Relaxed point defects in CdZnTe2 (I-42d)

Each is one defect in a periodic cell, named by the atoms that it adds and removes. Nearby atoms may have rearranged, and its site needn't be the most stable one. Unless it was free, the lattice is the bulk crystal's, which may come from another functional.

Sb in place of one Te atom (Cd12SbTe23Zn12, charge +3), relaxed in r2SCAN:
48
Lattice="3.1778 -9.5333 -6.2798 3.1778 9.5333 -6.2798 9.5333 -3.1778 6.2798" pbc="T T T"
Sb 7.307 0.831 -9.878
Cd 6.21 -3.31 -9.587
Zn 9.971 -0.116 -9.041
Te 4.943 1.287 -8.211
Te 7.835 -1.417 -8.045
Te 4.68 -4.93 -7.863
Zn 6.719 -5.933 -6.697
Zn 6.346 0.014 -6.277
Cd 9.772 -3.364 -6.195
Cd 15.754 -3.35 -6.112
Te 13.911 -4.991 -4.807
Te 11.298 -1.54 -4.781
Te 7.798 1.6 -4.808
Te 4.941 4.746 -4.784
Te 7.786 -4.697 -4.71
Te 4.89 -1.515 -4.74
Zn 12.606 -3.301 -3.303
Cd 9.605 -6.34 -3.218
Zn 6.367 -3.016 -3.186
Cd 9.493 -0.015 -3.233
Zn 6.334 3.111 -3.236
Cd 3.13 0.03 -3.147
Cd 3.16 -5.87 -2.842
Te 11.093 1.758 -1.737
Te 7.937 4.564 -1.722
Te 11.096 -4.574 -1.597
Te 7.954 -1.677 -1.6
Te 4.793 1.717 -1.613
Te 11.23 -11.006 -1.49
Te 1.58 -1.661 -1.506
Te 8.115 -7.97 -1.425
Te 4.937 -4.404 -1.428
Zn 9.383 3 -0.152
Zn 9.497 -3.152 -0.065
Zn 9.687 -9.54 0.029
Cd 12.712 -6.267 -0.031
Zn 3.139 -3.089 0.023
Cd 6.346 -0.019 0
Cd 6.415 -6.289 0.091
Cd 12.492 0.247 0.09
Te 10.988 -1.609 1.49
Te 11.03 -7.875 1.585
Te 8.153 -4.686 1.596
Te 4.589 -1.529 1.613
Te 8.069 1.5 1.56
Zn 9.538 -0.093 3.093
Zn 9.584 -6.259 3.153
Cd 6.418 -3.122 3.174

Sb in place of one Te atom (Cd24SbTe47Zn24, charge -1), relaxed in r2SCAN:
96
Lattice="-9.5333 -9.5333 -6.2798 9.5333 -9.5333 -6.2798 6.3556 -6.3556 12.5596" pbc="T T T"
Cd 0.075 -19.002 -12.487
Sb 1.763 -17.477 -10.996
Cd 0.073 -15.954 -9.495
Te 1.607 -20.505 -7.849
Te -4.769 -14.14 -7.844
Te 1.572 -14.14 -7.844
Cd 3.177 -15.893 -6.314
Zn -6.358 -12.688 -6.287
Zn 0.005 -12.71 -6.281
Zn 6.348 -12.709 -6.278
Cd 3.187 -9.536 -6.279
Te 4.929 -20.664 -4.709
Te 1.435 -17.486 -4.722
Te -1.426 -14.304 -4.709
Te 4.914 -14.309 -4.718
Te -4.918 -11.132 -4.695
Te 1.429 -11.115 -4.703
Te 7.785 -11.125 -4.734
Te -1.447 -7.947 -4.709
Te 4.936 -7.944 -4.713
Zn -6.399 -9.47 -3.192
Cd 3.181 -19.069 -3.146
Zn 0.009 -15.896 -3.147
Zn 6.35 -15.888 -3.141
Cd -3.179 -12.709 -3.15
Cd 3.184 -12.712 -3.147
Cd 9.53 -12.676 -3.147
Zn -0.005 -9.529 -3.137
Zn 6.38 -9.538 -3.143
Cd -3.212 -6.355 -3.139
Cd 3.19 -6.352 -3.146
Te 4.762 -23.695 -1.575
Te -1.585 -17.318 -1.568
Te 4.77 -17.326 -1.567
Te 1.594 -14.46 -1.572
Te 7.948 -14.454 -1.584
Te -1.589 -10.964 -1.561
Te 4.768 -10.963 -1.576
Te -4.756 -8.121 -1.562
Te 1.589 -8.091 -1.571
Te 7.939 -8.086 -1.567
Te -1.601 -4.606 -1.58
Zn 3.204 -22.242 -0.002
Cd 0.006 -19.069 0.002
Cd 6.354 -19.097 0
Zn -3.173 -15.883 0.008
Zn 3.179 -15.896 0.002
Zn 9.524 -15.889 -0.003
Cd 0.001 -12.715 0.005
Cd 6.365 -12.708 -0.011
Cd 12.703 -12.707 -0.001
Zn -3.178 -9.525 0.014
Zn 3.181 -9.53 -0.005
Zn 9.534 -9.537 -0.027
Cd 6.36 -6.359 -0.007
Cd -0.005 -6.339 -0.004
Te 4.606 -20.654 1.588
Te 1.737 -17.47 1.576
Te 8.103 -17.487 1.566
Te -1.743 -14.296 1.582
Te 4.624 -14.301 1.555
Te 10.96 -14.309 1.569
Te 1.755 -11.119 1.567
Te 8.109 -11.122 1.566
Te -1.736 -7.933 1.572
Te 4.604 -7.939 1.576
Te 1.744 -4.752 1.564
Zn 3.175 -19.069 3.138
Zn 9.53 -19.089 3.142
Cd 6.356 -15.901 3.135
Cd 12.713 -15.889 3.145
Zn 3.185 -12.721 3.131
Zn 9.535 -12.714 3.141
Cd -0.002 -9.532 3.14
Cd 6.362 -9.534 3.134
Zn 3.169 -6.345 3.139
Cd -0.002 -15.889 3.173
Zn -3.182 -12.71 3.165
Te 4.761 -17.633 4.715
Te 11.117 -17.638 4.703
Te 1.597 -14.122 4.696
Te 7.94 -14.148 4.71
Te -1.571 -11.271 4.699
Te 4.766 -11.275 4.703
Te 11.125 -11.28 4.71
Te 1.59 -7.785 4.709
Te 4.769 -4.925 4.713
Cd 3.144 -15.888 6.274
Zn -0.054 -12.767 6.32
Zn 6.347 -12.716 6.281
Cd 3.172 -9.535 6.291
Te 1.433 -11.113 7.83
Te 7.785 -11.128 7.843
Te 4.927 -7.942 7.846
Zn 6.356 -9.535 9.418
Te 7.924 -8.108 10.981

Sb in place of one Te atom (Cd24SbTe47Zn24, charge +1), relaxed in r2SCAN:
96
Lattice="-9.5333 -9.5333 -6.2798 9.5333 -9.5333 -6.2798 6.3556 -6.3556 12.5596" pbc="T T T"
Sb 2.289 -16.908 -10.773
Cd 0.11 -15.788 -9.41
Te 1.629 -20.372 -7.889
Te -4.759 -14.133 -7.815
Te 1.555 -14.079 -7.665
Zn 0.002 -19.02 -6.277
Cd -3.147 -15.883 -6.262
Cd 3.171 -9.546 -6.261
Cd 3.189 -15.872 -6.208
Zn -6.317 -12.739 -6.195
Zn 6.349 -12.738 -6.224
Cd -3.163 -9.546 -6.22
Zn -0.04 -12.652 -6.15
Te 4.882 -20.674 -4.712
Te 1.428 -17.468 -4.672
Te -4.915 -11.1 -4.655
Te -1.441 -7.938 -4.652
Te 4.913 -7.944 -4.692
Te -1.459 -14.291 -4.639
Te 4.937 -14.288 -4.638
Te 1.443 -11.087 -4.633
Te 7.784 -11.145 -4.628
Cd 3.193 -19.047 -3.122
Zn -0.008 -15.893 -3.106
Zn 6.399 -15.866 -3.092
Cd -3.205 -12.713 -3.066
Cd 3.185 -12.692 -3.082
Cd 9.623 -12.687 -3.086
Zn 0.011 -9.51 -3.077
Zn 6.364 -9.476 -3.1
Zn -6.201 -9.368 -3.102
Cd 3.185 -6.347 -3.108
Cd -3.157 -6.392 -3.024
Te 4.757 -23.621 -1.554
Te 4.809 -17.326 -1.561
Te 8.002 -8.035 -1.6
Te -1.603 -17.334 -1.54
Te 1.602 -14.471 -1.548
Te 8.012 -14.44 -1.549
Te -1.566 -10.983 -1.528
Te 4.8 -10.938 -1.546
Te 1.603 -8.081 -1.528
Te -1.581 -4.593 -1.534
Te -4.667 -8.105 -1.383
Cd 6.354 -19.076 0.042
Zn 3.215 -15.894 -0.006
Cd -0.001 -12.755 0.018
Cd 6.41 -12.687 -0.01
Cd 12.642 -12.668 -0.03
Zn 3.195 -9.528 0.02
Cd 0.017 -6.338 0.021
Zn 3.148 -22.208 0.061
Zn 9.525 -15.903 0.052
Zn -3.095 -9.588 0.103
Te 4.687 -14.319 1.533
Te 4.615 -20.645 1.613
Te 1.785 -17.504 1.55
Te 8.12 -17.518 1.609
Te -1.778 -14.355 1.562
Te 10.956 -14.282 1.587
Te 1.769 -11.144 1.551
Te 8.122 -11.097 1.585
Te -1.71 -7.91 1.601
Te 4.63 -7.948 1.591
Te 1.76 -4.788 1.622
Cd 0.028 -15.922 3.062
Zn -3.201 -12.722 3.069
Zn 3.248 -12.728 3.052
Cd 0.066 -9.499 3.075
Zn 3.191 -19.051 3.184
Cd 6.373 -15.907 3.168
Cd 12.688 -15.874 3.158
Zn 9.523 -12.689 3.174
Cd 6.35 -9.545 3.17
Zn 3.195 -6.398 3.186
Zn 9.47 -19.108 3.257
Te 1.702 -14.219 4.578
Te -1.649 -11.191 4.561
Te 11.137 -17.661 4.736
Te 7.944 -14.14 4.736
Te 4.762 -11.336 4.737
Te 11.133 -11.27 4.725
Te 4.774 -17.622 4.752
Te 1.58 -7.831 4.776
Te 4.723 -4.929 4.757
Zn -0.153 -12.892 5.758
Cd 3.157 -9.616 6.25
Zn 6.365 -12.741 6.339
Cd 9.535 -9.54 6.293
Zn 6.295 -6.411 6.288
Te 7.794 -11.123 7.874
Te 4.854 -8.015 7.888
Te 1.101 -11.489 8.038
Zn 6.365 -9.55 9.445
Te 8.014 -8.117 10.997
Cd 6.045 -6.645 12.257

Sb in place of one Te atom (Cd24SbTe47Zn24, atomic moments summing to 0.6 μB), relaxed in r2SCAN:
96
Lattice="-9.5333 -9.5333 -6.2798 9.5333 -9.5333 -6.2798 6.3556 -6.3556 12.5596" pbc="T T T"
Sb 1.816 -17.446 -10.983
Cd -0.052 -15.954 -9.548
Te 1.581 -14.198 -7.918
Te -4.773 -14.145 -7.851
Te 1.609 -20.513 -7.843
Cd 3.178 -15.907 -6.308
Zn -6.346 -12.701 -6.28
Zn 0.012 -12.747 -6.318
Zn 6.342 -12.73 -6.285
Cd 3.174 -9.53 -6.273
Cd 9.474 -9.507 -6.176
Te 4.941 -20.665 -4.708
Te 1.44 -17.488 -4.715
Te -1.408 -14.321 -4.726
Te 4.909 -14.315 -4.715
Te -4.87 -11.162 -4.712
Te 1.429 -11.142 -4.729
Te 7.759 -11.15 -4.674
Te 4.932 -7.95 -4.713
Te -1.432 -7.947 -4.71
Cd 3.187 -19.073 -3.151
Zn -6.373 -9.57 -3.227
Zn 0.002 -9.542 -3.15
Cd 3.185 -6.359 -3.151
Zn 0.017 -15.898 -3.139
Zn 6.353 -15.894 -3.131
Cd -3.132 -12.743 -3.133
Cd 3.173 -12.711 -3.143
Cd 9.555 -12.717 -3.117
Zn 6.341 -9.538 -3.112
Cd -3.183 -6.359 -3.141
Te 4.786 -23.663 -1.556
Te -1.58 -17.323 -1.575
Te 4.766 -17.326 -1.567
Te 1.596 -14.459 -1.568
Te 7.948 -14.463 -1.565
Te -1.574 -10.967 -1.568
Te 4.748 -10.974 -1.56
Te -4.773 -8.128 -1.599
Te 1.591 -8.1 -1.584
Te 7.937 -8.102 -1.569
Te -1.584 -4.601 -1.573
Zn 3.178 -22.238 -0.007
Cd 6.37 -19.073 -0.013
Zn -3.158 -15.879 -0.007
Zn 3.178 -15.891 0.008
Zn 9.54 -15.892 0.006
Cd 0.016 -12.707 0.002
Cd 6.361 -12.709 -0.004
Zn -3.172 -9.535 -0.004
Zn 3.17 -9.526 0
Zn 9.539 -9.54 -0.012
Cd 0.006 -6.353 -0.009
Cd 6.353 -6.359 -0.004
Te 4.577 -20.625 1.554
Te 1.727 -17.466 1.577
Te 8.104 -17.476 1.57
Te -1.729 -14.296 1.566
Te 4.625 -14.302 1.563
Te 10.972 -14.304 1.588
Te 1.757 -11.12 1.572
Te 8.106 -11.124 1.565
Te -1.748 -7.933 1.56
Te 4.61 -7.943 1.567
Te 1.746 -4.761 1.559
Zn 3.159 -19.051 3.148
Zn 9.539 -19.076 3.129
Cd 6.365 -15.887 3.14
Zn 3.208 -12.707 3.131
Zn 9.527 -12.714 3.148
Cd 0.008 -9.521 3.122
Cd 6.363 -9.529 3.131
Zn 3.182 -6.345 3.128
Cd 0.012 -15.862 3.159
Cd 12.72 -15.894 3.154
Zn -3.14 -12.705 3.15
Te 4.777 -17.641 4.701
Te 11.117 -17.637 4.716
Te 1.616 -14.116 4.7
Te 7.938 -14.135 4.724
Te -1.558 -11.26 4.701
Te 4.785 -11.268 4.71
Te 11.119 -11.276 4.703
Te 1.594 -7.774 4.698
Te 4.776 -4.928 4.708
Cd 3.179 -15.885 6.262
Zn 0.004 -12.715 6.309
Zn 6.353 -12.7 6.3
Cd 3.205 -9.503 6.262
Cd 9.534 -9.537 6.279
Cd 3.185 -3.188 6.288
Te 1.471 -11.09 7.832
Te 7.79 -11.098 7.873
Te 4.943 -7.921 7.856
Zn 6.36 -9.496 9.448
Te 7.943 -8.034 11.051

F in place of one Te atom (Cd12FTe23Zn12, charge +1), relaxed in r2SCAN:
48
Lattice="3.1778 -9.5333 -6.2798 3.1778 9.5333 -6.2798 9.5333 -3.1778 6.2798" pbc="T T T"
Cd 6.391 -3.236 -9.424
Zn 9.877 -0.402 -9.024
Te 4.931 1.47 -7.987
Te 4.717 -4.88 -7.847
Te 7.915 -1.488 -7.782
Cd 3.261 3.13 -6.372
Zn 6.335 6.27 -6.252
Cd 9.538 -3.245 -6.209
Zn 12.728 -0.013 -6.242
Zn 6.352 0.054 -6.249
Cd 9.487 3.17 -6.196
Zn 6.145 -6.242 -6.107
F 4.874 -7.009 -4.824
Te 14.134 -4.811 -4.658
Te 11.282 -1.589 -4.703
Te 4.925 -1.547 -4.697
Te 4.923 4.703 -4.693
Te 7.76 -4.77 -4.628
Te 7.751 1.594 -4.626
Cd 3.362 -6.287 -3.293
Cd 9.534 6.311 -3.175
Cd 9.576 -6.336 -3.127
Zn 6.376 -3.112 -3.108
Zn 12.74 -3.13 -3.13
Cd 9.55 0.004 -3.119
Cd 3.21 0.065 -3.127
Zn 6.285 3.147 -3.021
Te 11.115 -10.933 -1.618
Te 4.815 -4.605 -1.56
Te 11.128 -4.545 -1.576
Te 1.656 -1.777 -1.595
Te 11.157 1.742 -1.565
Te 7.968 -8.063 -1.513
Te 7.935 -1.69 -1.529
Te 7.951 4.598 -1.548
Te 4.613 1.808 -1.409
Cd 12.377 6.034 -0.349
Cd 12.704 -6.275 -0.015
Zn 9.529 -3.144 0.002
Cd 6.332 0.071 -0.008
Zn 9.534 3.142 0.008
Te 11.019 -7.948 1.533
Te 4.608 -1.606 1.539
Te 11.018 -1.574 1.531
Te 8.14 -4.785 1.566
Te 8.097 1.585 1.583
Zn 9.571 -6.397 3.124
Zn 9.592 0.005 3.091

F in place of one Te atom (Cd12FTe23Zn12, charge -3), loosely relaxed in r2SCAN:
48
Lattice="3.1778 -9.5333 -6.2798 3.1778 9.5333 -6.2798 9.5333 -3.1778 6.2798" pbc="T T T"
Cd 6.503 0.456 -11.787
Cd 6.182 -3.18 -9.531
Te 7.901 -1.355 -8.032
Te 4.846 1.535 -8.043
Te 4.789 -4.94 -7.836
Cd 9.507 -3.07 -6.383
Zn 6.255 0.048 -6.39
Zn 5.917 -6.414 -5.456
Te 13.98 -4.782 -4.81
Te 11.286 -1.554 -4.752
Te 4.846 4.751 -4.759
Te 7.85 -4.646 -4.717
Te 4.89 -1.549 -4.716
Te 7.714 1.593 -4.733
F 6.55 -8.217 -4.598
Cd 3.714 -6.627 -4.171
Zn 6.58 -9.583 -3.207
Cd 9.502 -0.003 -3.19
Cd 9.49 -6.304 -3.129
Zn 6.317 -3.192 -3.118
Zn 12.722 -3.178 -3.132
Zn 6.184 3.111 -3.124
Cd 9.576 6.342 -3.106
Cd 3.137 -0.016 -3.031
Te 4.617 -4.74 -1.786
Te 7.897 -1.712 -1.554
Te 11.072 1.73 -1.568
Te 7.859 4.588 -1.628
Te 11.146 -11.007 -1.53
Te 7.941 -8.065 -1.511
Te 11.098 -4.569 -1.542
Te 4.582 1.836 -1.451
Te 1.442 -1.607 -1.4
Zn 3.113 -3.262 -0.169
Cd 6.228 -6.283 -0.07
Cd 12.723 -0.107 -0.08
Zn 9.612 -9.472 -0.008
Cd 12.705 -6.386 -0.028
Zn 9.493 -3.155 0.038
Cd 6.181 0.018 -0.043
Zn 9.388 3.123 0
Te 4.615 -1.777 1.494
Te 10.999 -7.931 1.627
Te 8.077 -4.819 1.562
Te 10.936 -1.574 1.594
Te 7.966 1.537 1.571
Zn 9.58 -6.314 3.225
Zn 9.472 0.048 3.19

F in place of one Te atom (Cd12FTe23Zn12, charge -2, atomic moments summing to 0.5 μB), loosely relaxed in r2SCAN:
48
Lattice="3.1778 -9.5333 -6.2798 3.1778 9.5333 -6.2798 9.5333 -3.1778 6.2798" pbc="T T T"
Cd 6.265 -3.212 -9.427
Te 7.937 -1.362 -7.976
Te 4.876 1.547 -8.048
Te 4.768 -4.977 -7.777
Zn 6.282 0.056 -6.379
Cd 3.221 3.123 -6.365
Cd 9.465 -3.14 -6.321
Cd 3.292 -9.058 -5.766
Zn 5.825 -6.524 -5.59
Te 14.109 -4.764 -4.741
Te 7.722 -4.74 -4.723
Te 11.269 -1.583 -4.742
Te 4.889 -1.541 -4.734
Te 7.726 1.601 -4.722
Te 4.879 4.752 -4.726
F 6.361 -8.272 -4.649
Cd 3.584 -6.762 -4.049
Zn 6.576 -9.588 -3.197
Cd 9.511 0.006 -3.177
Cd 9.482 -6.296 -3.148
Zn 6.295 -3.185 -3.123
Zn 12.741 -3.168 -3.13
Cd 3.16 0.01 -3.066
Zn 6.219 3.107 -3.09
Cd 9.558 6.316 -3.114
Te 4.598 -4.731 -1.788
Te 11.103 -10.963 -1.563
Te 11.103 -4.567 -1.567
Te 7.893 -1.712 -1.574
Te 11.096 1.751 -1.571
Te 7.881 4.593 -1.582
Te 7.929 -8.051 -1.529
Te 1.475 -1.58 -1.406
Te 4.592 1.827 -1.446
Cd 6.224 -6.267 -0.068
Zn 3.125 -3.238 -0.131
Zn 9.563 -9.46 0.012
Cd 12.674 -6.373 -0.012
Zn 9.5 -3.139 0.008
Cd 6.241 0.046 -0.043
Zn 9.478 3.171 0.02
Te 8.088 -4.797 1.547
Te 4.645 -1.736 1.495
Te 10.987 -7.934 1.64
Te 10.961 -1.558 1.563
Te 8.025 1.584 1.573
Zn 9.575 -6.288 3.219
Zn 9.5 0.043 3.165

F in place of one Te atom (Cd12FTe23Zn12, atomic moments summing to 0.5 μB), relaxed in r2SCAN:
48
Lattice="3.1778 -9.5333 -6.2798 3.1778 9.5333 -6.2798 9.5333 -3.1778 6.2798" pbc="T T T"
Cd 6.329 -3.193 -9.477
Zn 9.841 -0.382 -9.105
Te 4.728 -4.881 -7.864
Te 4.843 1.435 -7.92
Te 7.904 -1.48 -7.808
Zn 6.303 6.292 -6.371
Zn 6.273 -6.287 -6.253
Cd 3.221 3.139 -6.323
Cd 9.442 3.223 -6.266
Cd 9.538 -3.217 -6.22
Zn 6.323 0.03 -6.242
Cd 3.335 -9.143 -5.87
F 5.042 -7.272 -5.071
Te 7.75 -4.777 -4.669
Te 14.168 -4.729 -4.731
Te 4.895 -1.574 -4.683
Te 11.295 -1.59 -4.695
Te 7.768 1.589 -4.662
Te 4.926 4.743 -4.715
Cd 3.348 -6.662 -3.547
Cd 9.542 -6.355 -3.151
Zn 6.312 -3.186 -3.104
Zn 12.731 -3.211 -3.121
Cd 3.131 -0.02 -3.092
Cd 9.543 -0.01 -3.121
Zn 6.32 3.177 -3.085
Te 4.673 -4.727 -1.706
Te 11.089 -4.59 -1.562
Te 7.907 -1.734 -1.553
Te 11.143 1.744 -1.561
Te 7.951 4.619 -1.559
Te 11.164 -10.952 -1.524
Te 7.931 -8.068 -1.534
Te 4.69 1.763 -1.512
Te 1.512 -1.605 -1.403
Zn 9.564 -9.502 0.026
Cd 12.677 -6.327 0.01
Zn 9.509 -3.158 0.018
Cd 6.349 0.051 0.004
Zn 9.565 3.194 0.005
Te 4.624 -1.646 1.519
Te 11.008 -7.95 1.623
Te 8.109 -4.796 1.572
Te 10.978 -1.581 1.564
Te 8.105 1.606 1.564
Zn 9.523 0.001 3.132
Zn 9.586 -6.303 3.222
Cd 6.419 -3.183 3.171

F in place of one Te atom (Cd24FTe47Zn24, charge -1), relaxed in r2SCAN:
96
Lattice="-9.5333 -9.5333 -6.2798 9.5333 -9.5333 -6.2798 6.3556 -6.3556 12.5596" pbc="T T T"
Cd 0.137 -18.47 -11.968
Cd 0.147 -16.486 -10.033
Te 1.459 -14.376 -8.099
Te 1.625 -20.325 -8.024
Te -4.824 -14.096 -7.863
Cd 3.131 -22.128 -6.374
Zn -0.018 -19.015 -6.369
Zn 0.022 -12.852 -6.439
Cd 3.114 -15.835 -6.341
Zn 6.35 -12.666 -6.261
Cd 3.171 -9.525 -6.275
Te -1.449 -14.304 -4.75
Te 1.399 -11.192 -4.799
Te -4.893 -11.112 -4.773
Te 4.916 -20.656 -4.698
Te 1.42 -17.464 -4.734
Te 4.894 -14.306 -4.739
Te 7.772 -11.052 -4.739
F -6.55 -7.919 -4.72
Te -1.42 -7.936 -4.724
Te 4.91 -7.935 -4.714
Zn -6.2 -9.344 -3.331
Zn -0.029 -15.888 -3.163
Cd -3.185 -12.713 -3.163
Cd 3.157 -12.712 -3.169
Cd 9.509 -12.628 -3.187
Zn 0.001 -9.576 -3.189
Cd 3.17 -6.346 -3.162
Cd 3.167 -19.04 -3.143
Zn 6.323 -15.887 -3.147
Zn 6.347 -9.548 -3.105
Cd -3.111 -6.318 -3.114
Te -1.624 -17.305 -1.581
Te 1.566 -14.455 -1.586
Te 7.948 -14.428 -1.613
Te -1.598 -10.972 -1.58
Te 4.716 -10.97 -1.566
Te 1.561 -8.107 -1.603
Te -4.729 -8.041 -1.559
Te 7.926 -8.045 -1.615
Te 4.741 -23.712 -1.543
Te 4.765 -17.326 -1.542
Te -1.556 -4.578 -1.518
Cd 6.32 -6.336 -0.053
Zn 3.099 -3.11 -0.056
Zn 3.171 -22.206 -0.036
Zn -3.197 -15.85 0.007
Zn 3.142 -15.886 0.002
Zn 9.514 -15.872 -0.01
Cd -0.016 -12.719 0.003
Cd 6.341 -12.711 -0.031
Zn -3.192 -9.536 0.007
Zn 3.131 -9.526 -0.002
Cd 0 -6.382 0.037
Cd 6.32 -19.123 0.05
Te 10.965 -14.247 1.514
Te 8.102 -11.102 1.51
Te 4.581 -7.928 1.545
Te 4.592 -20.708 1.606
Te 1.696 -17.455 1.581
Te 8.097 -17.479 1.56
Te -1.755 -14.294 1.59
Te 4.599 -14.296 1.562
Te 1.707 -11.113 1.588
Te -1.743 -7.986 1.618
Te 1.73 -4.737 1.561
Zn 3.153 -19.081 3.094
Cd 6.361 -15.875 3.13
Cd 12.68 -15.867 3.128
Zn 3.169 -12.702 3.128
Zn 9.517 -12.689 3.109
Cd 6.354 -9.52 3.09
Zn 3.145 -6.344 3.122
Zn 9.467 -19.128 3.171
Cd -0.072 -15.938 3.205
Zn -3.212 -12.743 3.204
Cd -0.068 -9.632 3.254
Te 4.783 -17.666 4.65
Te 11.078 -17.649 4.687
Te 1.618 -14.186 4.688
Te 7.938 -14.113 4.712
Te 4.772 -11.261 4.688
Te 11.081 -11.248 4.691
Te 1.564 -7.796 4.7
Te 4.734 -4.897 4.698
Te -1.573 -11.437 4.878
Cd 3.238 -15.912 6.231
Zn 6.361 -12.66 6.299
Cd 3.194 -9.513 6.267
Cd 9.498 -9.517 6.284
Zn 0.169 -12.867 6.448
Te 1.482 -11.099 7.879
Te 7.755 -11.046 7.913
Te 4.923 -7.926 7.863
Zn 6.387 -9.397 9.553
Te 7.798 -7.863 11.229

F in place of one Te atom (Cd12FTe23Zn12, charge -3), relaxed in HSE06:
48
Lattice="3.1778 -9.5333 -6.2798 3.1778 9.5333 -6.2798 9.5333 -3.1778 6.2798" pbc="T T T"
Cd 6.503 0.436 -11.777
Cd 6.181 -3.177 -9.528
Te 4.841 1.539 -8.051
Te 7.903 -1.369 -8.032
Te 4.792 -4.934 -7.833
Cd 9.509 -3.068 -6.387
Zn 6.253 0.045 -6.397
Zn 5.915 -6.401 -5.437
Te 13.977 -4.792 -4.81
Te 11.275 -1.561 -4.751
Te 4.834 4.753 -4.751
Te 7.866 -4.639 -4.716
Te 4.883 -1.555 -4.719
Te 7.724 1.59 -4.74
F 6.545 -8.213 -4.6
Cd 3.696 -6.622 -4.16
Zn 6.582 -9.577 -3.208
Cd 9.501 -0.004 -3.191
Cd 9.495 -6.298 -3.129
Zn 6.321 -3.193 -3.118
Zn 12.716 -3.188 -3.13
Zn 6.189 3.11 -3.126
Zn 12.757 3.214 -3.054
Cd 3.136 -0.015 -3.039
Te 4.623 -4.741 -1.779
Te 7.899 -1.698 -1.558
Te 11.065 1.72 -1.567
Te 7.861 4.604 -1.63
Te 11.149 -11.006 -1.526
Te 7.951 -8.048 -1.512
Te 11.097 -4.584 -1.536
Te 4.58 1.833 -1.463
Te 1.449 -1.604 -1.405
Zn 3.112 -3.264 -0.163
Cd 6.232 -6.282 -0.067
Cd 12.722 -0.105 -0.082
Cd 6.18 0.02 -0.051
Zn 9.608 -9.477 -0.008
Cd 12.706 -6.388 -0.028
Zn 9.491 -3.154 0.029
Zn 9.376 3.116 -0.001
Te 4.628 -1.775 1.497
Te 11 -7.925 1.618
Te 8.074 -4.817 1.562
Te 10.945 -1.575 1.588
Te 7.951 1.532 1.576
Cd 6.408 -3.189 3.178
Zn 9.478 0.048 3.19

F in place of one Te atom (Cd12FTe23Zn12, charge -2, atomic moments summing to 0.5 μB), relaxed in HSE06:
48
Lattice="3.1778 -9.5333 -6.2798 3.1778 9.5333 -6.2798 9.5333 -3.1778 6.2798" pbc="T T T"
Cd 6.262 -3.212 -9.429
Te 4.878 1.55 -8.051
Te 7.931 -1.377 -7.975
Te 4.768 -4.973 -7.774
Zn 6.283 0.054 -6.377
Cd 9.469 -3.137 -6.327
Cd 3.29 -9.066 -5.77
Zn 5.827 -6.522 -5.576
Te 14.117 -4.761 -4.737
Te 7.734 -4.731 -4.726
Te 11.259 -1.586 -4.744
Te 4.879 -1.546 -4.734
Te 7.74 1.604 -4.725
Te 4.868 4.754 -4.728
F 6.342 -8.275 -4.64
Cd 3.568 -6.748 -4.044
Zn 6.579 -9.591 -3.191
Cd 9.513 0.006 -3.182
Cd 9.484 -6.291 -3.149
Zn 6.297 -3.184 -3.118
Zn 12.736 -3.171 -3.126
Cd 3.16 0.01 -3.069
Zn 6.222 3.11 -3.095
Cd 9.566 6.316 -3.11
Te 4.604 -4.74 -1.787
Te 11.104 -10.965 -1.559
Te 11.098 -4.58 -1.563
Te 7.904 -1.702 -1.576
Te 11.088 1.738 -1.571
Te 7.883 4.604 -1.585
Te 7.935 -8.035 -1.53
Te 4.591 1.826 -1.451
Te 1.481 -1.576 -1.408
Cd 6.226 -6.267 -0.067
Zn 3.128 -3.242 -0.132
Cd 12.754 -0.056 -0.089
Zn 9.561 -9.46 0.01
Cd 12.674 -6.373 -0.013
Zn 9.499 -3.142 0.011
Cd 6.242 0.045 -0.049
Zn 9.477 3.175 0.019
Te 4.659 -1.738 1.496
Te 10.991 -7.927 1.633
Te 8.079 -4.803 1.55
Te 10.972 -1.559 1.56
Te 8.013 1.587 1.571
Zn 9.571 -6.294 3.222
Zn 9.5 0.041 3.163

Li in place of one Zn atom (Cd12LiTe24Zn11, charge +1), relaxed in r2SCAN:
48
Lattice="3.1778 -9.5333 -6.2798 3.1778 9.5333 -6.2798 9.5333 -3.1778 6.2798" pbc="T T T"
Cd 6.418 -3.19 -9.551
Cd 6.318 3.155 -9.445
Te 8.023 -1.544 -7.99
Te 4.629 1.516 -7.981
Te 4.837 -4.906 -7.881
Li 6.315 -0.031 -6.775
Cd 9.523 -3.256 -6.398
Zn 12.701 -0.014 -6.278
Zn 6.359 6.33 -6.247
Zn 6.27 -6.26 -6.109
Te 11.186 -1.596 -4.819
Te 4.949 4.66 -4.769
Te 4.878 -7.96 -4.696
Te 14.131 -4.777 -4.746
Te 7.773 -4.662 -4.651
Te 5.387 -1.063 -4.395
Te 7.287 1.044 -4.444
Zn 12.699 -3.101 -3.28
Zn 6.34 -9.602 -3.224
Cd 9.532 -6.322 -3.179
Cd 9.55 -0.122 -3.062
Zn 12.711 3.137 -3.123
Cd 9.481 6.365 -3.114
Zn 6.514 -3.046 -2.983
Zn 6.203 3.089 -3.049
Cd 3.202 0.097 -2.896
Te 4.736 -4.538 -1.665
Te 11.112 -10.974 -1.569
Te 7.955 -8.149 -1.645
Te 11.104 -4.505 -1.619
Te 1.595 -1.784 -1.558
Te 11.084 1.73 -1.601
Te 7.939 4.511 -1.645
Te 8.066 -1.762 -1.327
Te 4.716 1.835 -1.311
Cd 12.393 -6.597 -0.414
Cd 6.721 -6.016 -0.417
Cd 12.664 -0.014 -0.044
Zn 9.532 3.172 -0.024
Cd 12.699 6.34 -0.014
Cd 6.405 0.041 0.074
Zn 9.646 -3.21 0.186
Te 10.958 -7.93 1.544
Te 4.646 -1.605 1.524
Te 8.106 -4.774 1.643
Te 8.154 1.617 1.617
Te 11.059 -1.591 1.672
Zn 9.552 -0.021 3.168
